Relaxed structures: Cd5OSe4

In Cd5OSe4, every Cd atom was replaced by Mg, Ca or Zn. Each began in the structure of Cd5OSe4, and the atoms and the lattice relaxed within its symmetry.

Cd5OSe4 (I-4m2), relaxed in LDA (CP2K):
{"group": "I-4m2", "cell": {"a": 4.182, "c": 28.072}, "sites": [["Cd", "2a", 0, 0, 0], ["Cd", "4e", 0, 0, 0.2207], ["Cd", "4e", 0, 0, 0.3893], ["O", "2c", 0, 0.5, 0.25], ["Se", "4f", 0, 0.5, 0.0553], ["Se", "4f", 0, 0.5, 0.6655]]}

Mg5OSe4 (I-4m2), relaxed in PBEsol (our DFT code):
{"group": "I-4m2", "cell": {"a": 4.1, "c": 26.092}, "sites": [["Mg", "2a", 0, 0, 0], ["Mg", "4e", 0, 0, 0.2378], ["Mg", "4e", 0, 0, 0.3826], ["O", "2c", 0, 0.5, 0.25], ["Se", "4f", 0, 0.5, 0.0587], ["Se", "4f", 0, 0.5, 0.676]]}

Mg5OSe4 (I-4m2), relaxed in r2SCAN (our DFT code):
{"group": "I-4m2", "cell": {"a": 4.1, "c": 26.224}, "sites": [["Mg", "2a", 0, 0, 0], ["Mg", "4e", 0, 0, 0.2366], ["Mg", "4e", 0, 0, 0.3829], ["O", "2c", 0, 0.5, 0.25], ["Se", "4f", 0, 0.5, 0.0586], ["Se", "4f", 0, 0.5, 0.6755]]}

Mg5OSe4 (I-4m2), relaxed in r2SCAN+D3(BJ) (our DFT code):
{"group": "I-4m2", "cell": {"a": 4.082, "c": 26.002}, "sites": [["Mg", "2a", 0, 0, 0], ["Mg", "4e", 0, 0, 0.2375], ["Mg", "4e", 0, 0, 0.3828], ["O", "2c", 0, 0.5, 0.25], ["Se", "4f", 0, 0.5, 0.0587], ["Se", "4f", 0, 0.5, 0.6757]]}

Mg5OSe4 (I-4m2), relaxed in LDA (CP2K):
{"group": "I-4m2", "cell": {"a": 4.081, "c": 26.231}, "sites": [["Mg", "2a", 0, 0, 0], ["Mg", "4e", 0, 0, 0.2333], ["Mg", "4e", 0, 0, 0.3834], ["O", "2c", 0, 0.5, 0.25], ["Se", "4f", 0, 0.5, 0.0583], ["Se", "4f", 0, 0.5, 0.6745]]}

Ca5OSe4 (I-4m2), relaxed in PBEsol (our DFT code) (doubtful: two programs disagree under PBEsol):
{"group": "I-4m2", "cell": {"a": 4.563, "c": 27.795}, "sites": [["Ca", "2a", 0, 0, 0], ["Ca", "4e", 0, 0, 0.241], ["Ca", "4e", 0, 0, 0.3812], ["O", "2c", 0, 0.5, 0.25], ["Se", "4f", 0, 0.5, 0.0593], ["Se", "4f", 0, 0.5, 0.6787]]}

Ca5OSe4 (I-4m2), relaxed in r2SCAN (our DFT code) (doubtful: two programs disagree under PBEsol):
{"group": "I-4m2", "cell": {"a": 4.596, "c": 28.102}, "sites": [["Ca", "2a", 0, 0, 0], ["Ca", "4e", 0, 0, 0.2409], ["Ca", "4e", 0, 0, 0.3813], ["O", "2c", 0, 0.5, 0.25], ["Se", "4f", 0, 0.5, 0.0593], ["Se", "4f", 0, 0.5, 0.6786]]}

Ca5OSe4 (I-4m2), relaxed in r2SCAN+D3(BJ) (our DFT code):
{"group": "I-4m2", "cell": {"a": 4.577, "c": 27.869}, "sites": [["Ca", "2a", 0, 0, 0], ["Ca", "4e", 0, 0, 0.2411], ["Ca", "4e", 0, 0, 0.3813], ["O", "2c", 0, 0.5, 0.25], ["Se", "4f", 0, 0.5, 0.0593], ["Se", "4f", 0, 0.5, 0.6785]]}

Ca5OSe4 (I-4m2), relaxed in LDA (CP2K):
{"group": "I-4m2", "cell": {"a": 4.532, "c": 27.489}, "sites": [["Ca", "2a", 0, 0, 0], ["Ca", "4e", 0, 0, 0.2401], ["Ca", "4e", 0, 0, 0.3813], ["O", "2c", 0, 0.5, 0.25], ["Se", "4f", 0, 0.5, 0.0592], ["Se", "4f", 0, 0.5, 0.6785]]}

Zn5OSe4 (I-4m2), relaxed in PBEsol (our DFT code):
{"group": "I-4m2", "cell": {"a": 3.868, "c": 26.345}, "sites": [["O", "2c", 0, 0.5, 0.25], ["Se", "4f", 0, 0.5, 0.0552], ["Se", "4f", 0, 0.5, 0.6653], ["Zn", "2a", 0, 0, 0], ["Zn", "4e", 0, 0, 0.2205], ["Zn", "4e", 0, 0, 0.3895]]}

Zn5OSe4 (I-4m2), relaxed in r2SCAN (our DFT code):
{"group": "I-4m2", "cell": {"a": 3.885, "c": 26.486}, "sites": [["O", "2c", 0, 0.5, 0.25], ["Se", "4f", 0, 0.5, 0.0553], ["Se", "4f", 0, 0.5, 0.6655], ["Zn", "2a", 0, 0, 0], ["Zn", "4e", 0, 0, 0.2207], ["Zn", "4e", 0, 0, 0.3894]]}

Zn5OSe4 (I-4m2), relaxed in r2SCAN+D3(BJ) (our DFT code):
{"group": "I-4m2", "cell": {"a": 3.869, "c": 26.297}, "sites": [["O", "2c", 0, 0.5, 0.25], ["Se", "4f", 0, 0.5, 0.0554], ["Se", "4f", 0, 0.5, 0.6656], ["Zn", "2a", 0, 0, 0], ["Zn", "4e", 0, 0, 0.221], ["Zn", "4e", 0, 0, 0.3893]]}

Zn5OSe4 (I-4m2), relaxed in LDA (CP2K):
{"group": "I-4m2", "cell": {"a": 3.836, "c": 26.158}, "sites": [["O", "2c", 0, 0.5, 0.25], ["Se", "4f", 0, 0.5, 0.0552], ["Se", "4f", 0, 0.5, 0.6652], ["Zn", "2a", 0, 0, 0], ["Zn", "4e", 0, 0, 0.2203], ["Zn", "4e", 0, 0, 0.3895]]}

Ca5OSe4 (I-4m2), held on the lattice of Cd5OSe4, relaxed in HSE06 (our DFT code):
{"group": "I-4m2", "cell": {"a": 4.238, "c": 28.648}, "sites": [["Ca", "2a", 0, 0, 0], ["Ca", "4e", 0, 0, 0.2387], ["Ca", "4e", 0, 0, 0.3809], ["O", "2c", 0, 0.5, 0.25], ["Se", "4f", 0, 0.5, 0.0595], ["Se", "4f", 0, 0.5, 0.6783]]}

Ca5OSe4 (I-4m2), held on the lattice of Cd5OSe4, relaxed in PBEsol (our DFT code):
{"group": "I-4m2", "cell": {"a": 4.215, "c": 28.164}, "sites": [["Ca", "2a", 0, 0, 0], ["Ca", "4e", 0, 0, 0.2391], ["Ca", "4e", 0, 0, 0.3808], ["O", "2c", 0, 0.5, 0.25], ["Se", "4f", 0, 0.5, 0.0595], ["Se", "4f", 0, 0.5, 0.6784]]}

Ca5OSe4 (I-4m2), held on the lattice of Cd5OSe4, relaxed in r2SCAN (our DFT code):
{"group": "I-4m2", "cell": {"a": 4.251, "c": 28.306}, "sites": [["Ca", "2a", 0, 0, 0], ["Ca", "4e", 0, 0, 0.2397], ["Ca", "4e", 0, 0, 0.3809], ["O", "2c", 0, 0.5, 0.25], ["Se", "4f", 0, 0.5, 0.0595], ["Se", "4f", 0, 0.5, 0.6784]]}

Ca5OSe4 (I-4m2), held on the lattice of Cd5OSe4, relaxed in r2SCAN+D3(BJ) (our DFT code):
{"group": "I-4m2", "cell": {"a": 4.241, "c": 27.975}, "sites": [["Ca", "2a", 0, 0, 0], ["Ca", "4e", 0, 0, 0.2403], ["Ca", "4e", 0, 0, 0.3809], ["O", "2c", 0, 0.5, 0.25], ["Se", "4f", 0, 0.5, 0.0596], ["Se", "4f", 0, 0.5, 0.6785]]}

Ca5OSe4 (I-4m2), held on the lattice of Cd5OSe4, relaxed in LDA (CP2K):
{"group": "I-4m2", "cell": {"a": 4.182, "c": 28.073}, "sites": [["Ca", "2a", 0, 0, 0], ["Ca", "4e", 0, 0, 0.238], ["Ca", "4e", 0, 0, 0.3809], ["O", "2c", 0, 0.5, 0.25], ["Se", "4f", 0, 0.5, 0.0595], ["Se", "4f", 0, 0.5, 0.6782]]}
